Relaxed structures: Ta2Mo5

In Ta2Mo5, every Ta atom was replaced by Al or Nb. Each began in the structure of Ta2Mo5, and the atoms and the lattice relaxed within its symmetry.

Ta2Mo5 (R-3m), relaxed in AM05 (Quantum ESPRESSO):
{"group": "R-3m", "cell": {"a": 4.47, "c": 19.205}, "sites": [["Mo", "3a", 0, 0, 0], ["Mo", "6c", 0, 0, 0.1413], ["Mo", "6c", 0, 0, 0.4313], ["Ta", "6c", 0, 0, 0.286]]}

Ta2Mo5 (R-3m), relaxed in MS0 (VASP):
{"group": "R-3m", "cell": {"a": 4.487, "c": 19.32}, "sites": [["Mo", "3a", 0, 0, 0], ["Mo", "6c", 0, 0, 0.1412], ["Mo", "6c", 0, 0, 0.4312], ["Ta", "6c", 0, 0, 0.2862]]}

Ta2Mo5 (R-3m), relaxed in MS2 (VASP):
{"group": "R-3m", "cell": {"a": 4.491, "c": 19.332}, "sites": [["Mo", "3a", 0, 0, 0], ["Mo", "6c", 0, 0, 0.1412], ["Mo", "6c", 0, 0, 0.4312], ["Ta", "6c", 0, 0, 0.2862]]}

Al2Mo5 (R-3m), relaxed in MS0 (VASP):
{"group": "R-3m", "cell": {"a": 4.437, "c": 18.93}, "sites": [["Al", "6c", 0, 0, 0.2834], ["Mo", "3a", 0, 0, 0], ["Mo", "6c", 0, 0, 0.1365], ["Mo", "6c", 0, 0, 0.432]]}

Al2Mo5 (R-3m), relaxed in MS2 (VASP):
{"group": "R-3m", "cell": {"a": 4.436, "c": 18.927}, "sites": [["Al", "6c", 0, 0, 0.2833], ["Mo", "3a", 0, 0, 0], ["Mo", "6c", 0, 0, 0.1367], ["Mo", "6c", 0, 0, 0.4316]]}

Nb2Mo5 (R-3m), relaxed in AM05 (Quantum ESPRESSO):
{"group": "R-3m", "cell": {"a": 4.47, "c": 19.19}, "sites": [["Mo", "3a", 0, 0, 0], ["Mo", "6c", 0, 0, 0.1416], ["Mo", "6c", 0, 0, 0.431], ["Nb", "6c", 0, 0, 0.2856]]}

Nb2Mo5 (R-3m), relaxed in MS0 (VASP):
{"group": "R-3m", "cell": {"a": 4.498, "c": 19.327}, "sites": [["Mo", "3a", 0, 0, 0], ["Mo", "6c", 0, 0, 0.1415], ["Mo", "6c", 0, 0, 0.4312], ["Nb", "6c", 0, 0, 0.2857]]}

Nb2Mo5 (R-3m), relaxed in MS2 (VASP):
{"group": "R-3m", "cell": {"a": 4.499, "c": 19.328}, "sites": [["Mo", "3a", 0, 0, 0], ["Mo", "6c", 0, 0, 0.1415], ["Mo", "6c", 0, 0, 0.4311], ["Nb", "6c", 0, 0, 0.2857]]}
